Relaxed structures from a DFT study of an ordered monolayer of the silanetriol C12H28O3Si (O-H* + R-Si(OH)3 → O-Si(OH)2R* + H2O, R = dodecyl) on β-Si3N4(0001) with 6.0 OH and 6.0 NH per nm²

They can include metastable forms, forms that only their symmetry keeps from distorting, and reference structures, such as a clean host or a free molecule. Many lattices were held, and may come from another functional. Learned potentials proposed many of the starting structures, and made any amorphous part.

A slab (24 C, 64 H, 20 N, 7 O and 17 Si atoms), relaxed in rev-vdW-DF2 with the first 20 atoms held:
132
Lattice="6.5791 3.7984 0 -6.5791 3.7984 0 0 0 48" pbc="T T F"
H 1.971 1.461 1
H 4.328 4.775 1
H 0.28 5.159 1
H -0.657 2.727 1.36
H -3.89 3.005 1.359
H -2.033 5.664 1.36
Si 1.52 2.207 2.197
N -0.203 2.392 2.197
N -4.406 2.779 2.197
N 2.193 3.798 2.197
Si 3.908 4.011 2.197
Si 1.152 5.177 2.197
N -1.97 6.225 2.197
N 1.97 1.372 3.649
Si -1.152 2.42 3.649
Si -3.908 3.586 3.649
N -2.193 3.798 3.649
N 4.406 4.818 3.649
N 0.203 5.205 3.649
Si -1.52 5.389 3.649
Si 1.512 2.203 5.106
N -0.219 2.386 5.112
N -4.394 2.784 5.104
N 2.193 3.794 5.129
Si 3.912 4.011 5.115
Si 1.153 5.179 5.114
N -1.955 6.219 5.116
N 1.981 1.368 6.555
Si -1.153 2.414 6.59
Si -3.9 3.58 6.576
N 4.369 4.838 6.576
N 0.218 5.181 6.577
Si -1.5 5.411 6.599
N -2.182 3.811 6.702
Si 1.552 2.176 8.013
N -0.147 2.352 7.985
N -4.426 2.712 7.956
N -1.944 6.328 7.984
Si 3.88 4.057 8.051
Si 1.14 5.144 8.051
N 2.18 3.764 8.173
H -3.827 2.875 8.768
H -0.546 2.857 8.786
H -1.976 5.782 8.854
O 2.01 1.282 9.354
O 4.163 4.912 9.449
O 0.301 5.12 9.474
H 0.53 0.427 9.799
H -0.035 5.986 9.821
O -0.161 0.11 10.434
H 1.921 3.739 10.592
Si -1.405 1.156 10.741
O -2.319 5.469 10.741
O -0.928 2.759 10.824
H -1.819 4.619 10.806
Si 2.612 1.593 10.871
H -0.015 2.954 11.145
O 1.932 3.052 11.299
H -3.84 3.207 11.976
C -4.331 4.169 12.226
H -5.405 3.947 12.294
C 4.464 4.483 12.394
H 4.535 3.384 12.465
H 3.388 4.714 12.451
H -0.287 1.275 13.463
H -2.704 4.82 13.533
C -1.385 1.325 13.59
H -1.627 2.402 13.646
C -3.804 4.704 13.572
H 2.372 1.922 13.747
H -3.739 2.816 14.644
H -5.272 3.682 14.791
C -4.174 3.825 14.769
H 5.15 3.377 14.858
C 4.822 4.434 14.905
H 3.718 4.397 14.994
H -0.074 1.362 16.065
C -3.71 4.437 16.09
H -2.609 4.562 16.068
C -1.175 1.293 16.156
H 2.455 1.663 16.177
H -1.539 2.337 16.227
H -3.678 2.615 17.266
C -4.103 3.635 17.33
H 5.448 3.305 17.376
H -5.202 3.505 17.351
C 5.041 4.335 17.434
H 3.941 4.217 17.487
C -3.644 4.301 18.627
H -2.543 4.431 18.602
C -1.046 1.204 18.718
H 0.054 1.317 18.681
H 2.515 1.527 18.679
H -1.453 2.231 18.777
H -3.606 2.514 19.852
H -5.132 3.402 19.917
C -4.033 3.535 19.891
H -1.013 7.004 19.925
H 4.041 4.093 19.994
C 5.141 4.227 19.977
H -2.475 4.36 21.146
C -3.575 4.23 21.173
H -3.996 5.255 21.202
C -0.995 1.099 21.277
H 0.105 1.227 21.27
H -1.417 2.121 21.325
H -3.535 2.469 22.432
H -5.064 3.352 22.475
C -3.966 3.489 22.451
H 4.07 3.983 22.523
C 5.17 4.118 22.525
H -0.982 6.895 22.479
C -3.517 4.209 23.722
H -2.417 4.343 23.699
H -3.943 5.232 23.733
C -0.986 0.987 23.833
H 0.113 1.117 23.842
H -1.409 2.009 23.878
H -3.484 2.466 25.002
H -5.008 3.353 25.032
C -3.911 3.486 25.011
H -0.987 6.783 25.03
H 4.067 3.87 25.06
C 5.165 4.004 25.077
C -3.456 4.229 26.266
H -2.359 4.347 26.28
H -3.894 5.24 26.307
C -0.996 0.882 26.382
H 0.099 0.99 26.44
H -1.432 1.891 26.463
H -3.749 3.698 27.185
H 5.257 4.103 27.261

A slab (24 C, 64 H, 20 N, 7 O and 17 Si atoms), relaxed in rev-vdW-DF2 with the first 20 atoms held:
132
Lattice="6.5791 3.7984 0 -6.5791 3.7984 0 0 0 48" pbc="T T F"
H 1.971 1.461 1
H 4.328 4.775 1
H 0.28 5.159 1
H -0.657 2.727 1.36
H -3.89 3.005 1.359
H -2.033 5.664 1.36
Si 1.52 2.207 2.197
N -0.203 2.392 2.197
N -4.406 2.779 2.197
N 2.193 3.798 2.197
Si 3.908 4.011 2.197
Si 1.152 5.177 2.197
N -1.97 6.225 2.197
N 1.97 1.372 3.649
Si -1.152 2.42 3.649
Si -3.908 3.586 3.649
N -2.193 3.798 3.649
N 4.406 4.818 3.649
N 0.203 5.205 3.649
Si -1.52 5.389 3.649
Si 1.513 2.205 5.109
N -0.218 2.389 5.114
N -4.399 2.792 5.111
N 2.189 3.8 5.123
Si 3.91 4.006 5.11
Si 1.153 5.187 5.113
N -1.965 6.211 5.11
N 1.986 1.388 6.566
Si -1.15 2.395 6.595
Si -3.907 3.598 6.581
N 4.388 4.808 6.574
N 0.21 5.218 6.581
Si -1.514 5.389 6.584
N -2.185 3.791 6.688
Si 1.549 2.207 8.033
N -0.15 2.343 7.987
N -4.419 2.747 7.987
Si 3.884 4.017 8.036
Si 1.144 5.173 8.036
N -1.986 6.265 7.982
N 2.174 3.81 8.129
H -3.714 2.798 8.729
H -2.209 5.654 8.772
H -0.595 2.667 8.856
O 2.153 1.488 9.393
O 4.218 4.775 9.47
O 0.26 5.258 9.464
H -1.442 0.856 9.836
H 0.024 6.909 9.848
O 0.068 0.153 10.374
H 2.632 4.169 10.559
O -0.543 3.157 10.745
Si -4.983 4.493 10.723
H -3.683 2.362 10.882
H -2.709 3.788 10.975
Si 0.361 4.519 10.955
H -0.236 2.418 11.331
C -3.66 3.358 11.337
O 1.953 4.145 11.278
H 1.772 2.572 11.944
O 1.286 1.706 11.993
H -1.332 5.844 12.1
C -0.302 5.541 12.375
H 0.259 6.484 12.379
C -3.597 3.23 12.871
H 3.748 5.012 12.861
H -1.58 2.452 12.982
C -2.59 2.183 13.336
H -4.586 2.97 13.289
H -3.355 4.214 13.313
H 0.585 2.999 13.696
C -0.311 4.967 13.826
H 1.764 4.304 13.852
H -1.293 4.507 14.024
C 0.779 3.956 14.208
H -0.246 5.831 14.509
C -2.556 2.01 14.85
H 4.623 3.742 14.776
H -0.607 1.076 14.873
H 3.002 5.602 15.227
H -2.245 2.955 15.335
C 4.956 4.678 15.268
H 1.489 1.607 15.504
H 2.826 2.747 15.642
C 0.866 3.672 15.713
C 1.82 2.516 16.043
H -0.142 3.434 16.106
H 1.19 4.586 16.248
H -1.03 6.172 16.657
C 5.022 4.462 16.775
H 0.358 7.256 16.772
H 3.999 4.291 17.166
C -0.665 7.086 17.163
H -1.198 1.587 17.268
H -4.095 3.919 17.299
C 1.933 2.203 17.539
H -2.719 5.012 17.457
H 0.923 2.004 17.948
C -3.734 4.81 17.851
H 2.301 3.098 18.078
H -0.105 4.742 18.507
H 1.294 5.803 18.674
C -0.605 6.836 18.665
H 4.947 2.881 19.048
C 0.262 5.639 19.041
H -3.121 2.389 19.05
H -0.23 0.146 19.176
H -1.729 3.453 19.245
C -3.639 4.469 19.343
C -2.749 3.257 19.629
H -4.654 4.278 19.741
H -3.259 5.348 19.901
H 0.785 3.263 20.35
H 2.185 4.313 20.549
C 0.293 5.356 20.541
H 4.405 4.598 20.742
C 1.152 4.146 20.905
H -0.741 5.196 20.903
H -0.771 1.839 20.971
C -2.665 2.871 21.108
H 0.664 6.251 21.079
C -1.79 1.639 21.351
H -3.683 2.68 21.496
H -2.275 3.724 21.695
C 1.159 3.848 22.403
H 1.784 2.973 22.644
C -1.715 1.208 22.815
H 0.14 3.645 22.767
H 5.521 4.131 22.941
H 1.546 4.708 22.975
H 3.87 4.737 23.202
H -1.319 2.016 23.452

A slab (24 C, 64 H, 20 N, 7 O and 17 Si atoms), relaxed in rev-vdW-DF2 with the first 20 atoms held:
132
Lattice="6.5791 3.7984 0 -6.5791 3.7984 0 0 0 48" pbc="T T F"
H 1.971 1.461 1
H 4.328 4.775 1
H 0.28 5.159 1
H -0.657 2.727 1.36
H -3.89 3.005 1.359
H -2.033 5.664 1.36
Si 1.52 2.207 2.197
N -0.203 2.392 2.197
N -4.406 2.779 2.197
N 2.193 3.798 2.197
Si 3.908 4.011 2.197
Si 1.152 5.177 2.197
N -1.97 6.225 2.197
N 1.97 1.372 3.649
Si -1.152 2.42 3.649
Si -3.908 3.586 3.649
N -2.193 3.798 3.649
N 4.406 4.818 3.649
N 0.203 5.205 3.649
Si -1.52 5.389 3.649
Si 1.513 2.205 5.109
N -0.218 2.388 5.115
N -4.4 2.792 5.11
N 2.19 3.8 5.123
Si 3.91 4.006 5.111
Si 1.153 5.186 5.113
N -1.964 6.211 5.11
N 1.987 1.388 6.565
Si -1.15 2.395 6.595
Si -3.908 3.597 6.581
N 4.387 4.808 6.575
N 0.209 5.216 6.581
Si -1.514 5.389 6.584
N -2.186 3.79 6.688
Si 1.55 2.206 8.032
N -0.149 2.342 7.986
N -4.422 2.745 7.986
Si 3.884 4.018 8.037
Si 1.141 5.171 8.036
N -1.987 6.266 7.982
N 2.173 3.809 8.13
H -3.719 2.8 8.73
H -2.205 5.655 8.773
H -0.593 2.664 8.857
O 2.154 1.482 9.388
O 4.22 4.777 9.469
O 0.252 5.257 9.461
H -1.441 0.858 9.836
H 0.021 6.913 9.848
O 0.067 0.155 10.378
H 2.624 4.186 10.568
O -0.545 3.15 10.739
Si -4.981 4.494 10.721
H -3.642 2.38 10.859
H -2.709 3.827 11.018
Si 0.349 4.52 10.954
H -0.24 2.415 11.329
C -3.658 3.363 11.341
O 1.942 4.157 11.283
H 1.772 2.579 11.94
O 1.293 1.709 11.99
H -1.384 5.793 12.086
C -0.344 5.53 12.368
H 0.182 6.493 12.368
C -3.637 3.202 12.872
H 3.736 4.996 12.862
H -1.611 2.453 13.006
C -2.622 2.168 13.345
H -4.632 2.911 13.254
H -3.428 4.18 13.343
H 0.517 2.974 13.673
H 1.722 4.253 13.834
C -0.339 4.959 13.823
H -1.329 4.524 14.041
C 0.731 3.922 14.192
H -0.24 5.824 14.503
H 4.563 3.717 14.781
H -0.665 1.047 14.902
C -2.61 1.986 14.858
H 2.942 5.58 15.219
C 4.893 4.649 15.283
H -2.304 2.929 15.352
H 1.426 1.555 15.461
H 2.772 2.682 15.617
C 0.82 3.624 15.693
C 1.763 2.455 16.012
H -0.189 3.392 16.087
H 1.155 4.528 16.236
H -1.125 6.13 16.648
C 4.94 4.421 16.789
H 0.268 7.204 16.787
H 3.912 4.255 17.167
C -0.758 7.034 17.17
H -1.278 1.539 17.294
H -4.163 3.845 17.263
H -2.788 4.935 17.442
C 1.865 2.129 17.505
C -3.809 4.734 17.821
H 0.851 1.931 17.905
H 2.23 3.019 18.052
H -0.187 4.67 18.462
H 1.205 5.739 18.624
C -0.7 6.758 18.668
H -3.203 2.314 19.049
C 0.182 5.56 19.009
H -1.726 6.583 19.048
H -1.82 3.391 19.24
H 6.247 3.858 19.197
C -3.736 4.395 19.313
C -2.841 3.192 19.619
H -4.756 4.198 19.695
H -3.37 5.277 19.875
H 0.782 3.164 20.248
H 2.165 4.243 20.404
C 0.251 5.239 20.499
C 1.154 4.044 20.805
H 4.373 4.565 20.81
H -0.768 5.041 20.882
H -0.839 1.865 20.986
C -2.765 2.833 21.105
H 0.611 6.129 21.053
C -1.846 1.641 21.383
H -3.781 2.611 21.483
H -2.417 3.712 21.681
C 1.245 3.712 22.292
H 1.906 2.85 22.478
H 0.253 3.47 22.704
C -1.74 1.271 22.863
H 1.636 4.568 22.865
H 5.535 4.229 23.016
H 3.861 4.771 23.271
H -1.377 2.12 23.463

A slab (12 C, 38 H, 20 N, 5 O and 16 Si atoms), relaxed in rev-vdW-DF2 with the first 20 atoms held:
91
Lattice="6.5791 3.7984 0 -6.5791 3.7984 0 0 0 48" pbc="T T F"
H 1.971 1.461 1
H 4.328 4.775 1
H 0.28 5.159 1
H -0.657 2.727 1.36
H -3.89 3.005 1.359
H -2.033 5.664 1.36
Si 1.52 2.207 2.197
N -0.203 2.392 2.197
N -4.406 2.779 2.197
N 2.193 3.798 2.197
Si 3.908 4.011 2.197
Si 1.152 5.177 2.197
N -1.97 6.225 2.197
N 1.97 1.372 3.649
Si -1.152 2.42 3.649
Si -3.908 3.586 3.649
N -2.193 3.798 3.649
N 4.406 4.818 3.649
N 0.203 5.205 3.649
Si -1.52 5.389 3.649
Si 1.512 2.204 5.108
N -0.219 2.394 5.114
N -4.396 2.789 5.11
N 2.19 3.798 5.129
Si 3.911 4.005 5.113
Si 1.153 5.186 5.112
N -1.961 6.212 5.113
N 1.976 1.382 6.563
Si -1.154 2.404 6.59
Si -3.912 3.594 6.582
N 4.389 4.811 6.578
N 0.216 5.218 6.579
Si -1.508 5.391 6.589
N -2.193 3.796 6.687
Si 1.537 2.205 8.034
N -0.152 2.361 7.975
N -4.414 2.741 8.012
N -1.975 6.262 8.006
Si 3.906 4.032 8.051
Si 1.135 5.146 8.052
N 2.193 3.789 8.174
H -3.621 2.636 8.662
H -2.354 5.637 8.727
H -0.649 2.525 8.854
H -4.684 4.213 9.301
O 2.066 1.385 9.378
O 4.315 4.917 9.386
O 0.245 5.11 9.454
H -0.464 5.783 9.538
H 3.128 2.299 10.664
H 1.609 5.005 10.799
O 3.907 2.812 10.98
Si 3.875 4.464 10.959
H 0.327 0.581 11.066
O 2.421 5.12 11.343
H -1.3 2.405 11.896
C -0.064 0.62 12.1
C -1.43 1.327 12.122
H -3.81 4.407 12.055
H -0.18 7.167 12.428
H 1.066 2.383 12.639
H -1.469 4.844 12.917
C 0.952 1.337 12.992
H -1.852 1.291 13.143
C -4.25 4.479 13.068
H -4.35 3.434 13.416
H 3.267 2.522 13.701
H 0.916 5.15 13.834
H 0.534 1.412 14.015
C -1.856 4.748 13.95
C -3.299 5.25 13.985
H -1.833 3.668 14.191
H -0.977 6.583 14.685
H 3.266 5.452 14.766
C 0.519 5.028 14.861
C -0.934 5.499 14.91
H -3.682 5.206 15.024
H 0.559 3.942 15.073
H -0.916 1.958 15.698
H -5.204 3.056 15.651
C 2.882 5.306 15.795
C 1.425 5.765 15.849
H -1.319 5.391 15.944
H 2.932 4.216 15.985
H -2.845 3.327 16.592
C -1.331 1.781 16.704
C -2.787 2.239 16.782
H 5.338 4.5 16.912
H 1.035 5.626 16.876
H -0.693 2.318 17.425
H -3.171 2.088 17.808

A slab (12 C, 38 H, 20 N, 5 O and 16 Si atoms), relaxed in rev-vdW-DF2 with the first 20 atoms held:
91
Lattice="6.5791 3.7984 0 -6.5791 3.7984 0 0 0 48" pbc="T T F"
H 1.971 1.461 1
H 4.328 4.775 1
H 0.28 5.159 1
H -0.657 2.727 1.36
H -3.89 3.005 1.359
H -2.033 5.664 1.36
Si 1.52 2.207 2.197
N -0.203 2.392 2.197
N -4.406 2.779 2.197
N 2.193 3.798 2.197
Si 3.908 4.011 2.197
Si 1.152 5.177 2.197
N -1.97 6.225 2.197
N 1.97 1.372 3.649
Si -1.152 2.42 3.649
Si -3.908 3.586 3.649
N -2.193 3.798 3.649
N 4.406 4.818 3.649
N 0.203 5.205 3.649
Si -1.52 5.389 3.649
Si 1.513 2.206 5.114
N -0.219 2.391 5.113
N -4.396 2.791 5.107
N 2.193 3.801 5.133
Si 3.916 4.005 5.115
Si 1.153 5.188 5.11
N -1.968 6.208 5.112
N 1.971 1.384 6.578
Si -1.157 2.403 6.591
Si -3.913 3.591 6.582
N 4.422 4.786 6.582
N 0.213 5.216 6.571
Si -1.509 5.388 6.583
N -2.191 3.798 6.681
Si 1.532 2.2 8.047
N -0.158 2.403 7.99
N -4.395 2.704 7.957
Si 1.157 5.148 8.034
N -1.996 6.236 8.033
Si 3.901 4.042 8.072
N 2.195 3.785 8.181
H -2.52 5.601 8.652
H -3.801 2.853 8.776
H -0.558 2.924 8.777
H -0.63 5.771 9.14
O 2.059 1.349 9.36
O 4.291 4.881 9.423
O 0.176 5.229 9.382
H -1.36 1.181 9.746
H 1.041 6.303 10.583
Si 1.541 0.947 10.875
O -0.023 1.55 10.901
O -5.01 3.132 11.139
H 2.915 3.631 11.083
H -0.484 1.534 11.761
H -2.463 1.886 12.019
H -2.927 5.112 11.98
C 2.64 1.737 12.141
C 2.714 3.273 12.108
H 1.738 3.708 12.395
H 4.773 3.329 12.741
H -0.859 3.74 12.867
C 3.811 3.796 13.039
H 2.339 1.389 13.148
C -2.607 1.518 13.054
H 3.032 5.793 13.382
H -0.537 1.39 13.736
H 0.634 5.637 13.781
C -1.149 3.463 13.902
C -1.46 1.967 13.966
H 3.617 3.442 14.071
H -2.069 4.036 14.12
H 0.87 3.297 14.668
H -4.5 3.724 14.746
C 0.293 5.379 14.803
C -0.045 3.889 14.87
H -1.7 1.686 15.011
H -0.627 5.971 14.976
H 2.272 5.189 15.659
H -3.029 5.63 15.724
C -4.862 3.479 15.764
C 1.357 5.793 15.82
H -0.351 3.63 15.903
H -5.775 4.088 15.916
H -2.894 3.278 16.635
C -3.441 5.374 16.714
C -3.803 3.89 16.788
H 1.004 5.541 16.839
H 2.25 2.209 16.876
H -2.689 5.648 17.47
H -4.168 3.645 17.803

A slab (12 C, 38 H, 20 N, 5 O and 16 Si atoms), relaxed in rev-vdW-DF2 with the first 20 atoms held:
91
Lattice="6.5791 3.7984 0 -6.5791 3.7984 0 0 0 48" pbc="T T F"
H 1.971 1.461 1
H 4.328 4.775 1
H 0.28 5.159 1
H -0.657 2.727 1.36
H -3.89 3.005 1.359
H -2.033 5.664 1.36
Si 1.52 2.207 2.197
N -0.203 2.392 2.197
N -4.406 2.779 2.197
N 2.193 3.798 2.197
Si 3.908 4.011 2.197
Si 1.152 5.177 2.197
N -1.97 6.225 2.197
N 1.97 1.372 3.649
Si -1.152 2.42 3.649
Si -3.908 3.586 3.649
N -2.193 3.798 3.649
N 4.406 4.818 3.649
N 0.203 5.205 3.649
Si -1.52 5.389 3.649
Si 1.51 2.205 5.107
N -0.219 2.397 5.106
N -4.393 2.789 5.112
N 2.19 3.798 5.133
Si 3.911 4.006 5.112
Si 1.151 5.188 5.121
N -1.96 6.213 5.113
N 1.958 1.376 6.565
Si -1.154 2.415 6.581
Si -3.91 3.597 6.581
N 4.394 4.816 6.572
N 0.225 5.239 6.594
Si -1.501 5.398 6.592
N -2.193 3.804 6.683
Si 1.544 2.232 8.023
N -0.142 2.438 7.954
N -4.399 2.755 8.036
Si 3.906 4.033 8.042
N -1.998 6.266 7.992
Si 1.126 5.164 8.092
N 2.202 3.811 8.18
H -3.579 2.604 8.644
H -0.573 2.85 8.785
H -2.254 5.651 8.769
H -4.658 4.155 9.093
O 4.371 4.936 9.338
O 1.976 1.326 9.357
O 0.234 5.077 9.464
H -0.314 5.804 9.836
H 0.6 1.439 10.472
Si 4.947 4.676 10.871
O 5.132 3.02 11.048
H -3.088 3.511 10.977
O -0.181 1.586 11.064
H -2.181 6.314 11.447
H 2.752 5.015 11.874
H 2.303 1.838 11.968
C -2.882 3.174 12.013
C -2.821 1.635 12.073
H -1.894 3.593 12.281
H -4.944 3.309 12.64
H 0.78 3.66 12.817
C -3.964 3.727 12.943
C 2.505 1.452 12.986
H 4.027 5.122 13.099
H -3.11 5.685 13.324
H 0.469 1.347 13.674
H -0.688 5.581 13.731
C 1.386 1.912 13.925
C 1.078 3.405 13.853
H -3.777 3.352 13.968
H 1.993 3.988 14.069
H -0.941 3.24 14.615
H 4.438 3.662 14.668
C -0.026 3.831 14.821
C -0.359 5.321 14.757
H 0.561 5.912 14.933
H 1.65 1.634 14.965
H -2.342 5.137 15.61
H 2.975 5.576 15.594
C 4.795 3.429 15.69
H 5.709 4.037 15.836
C -1.428 5.743 15.766
H 0.275 3.57 15.855
H 2.824 3.242 16.557
C 3.369 5.34 16.596
C 3.731 3.858 16.702
H -2.327 2.181 16.762
H -1.076 5.503 16.788
H 2.6 5.627 17.331
H 4.092 3.635 17.723
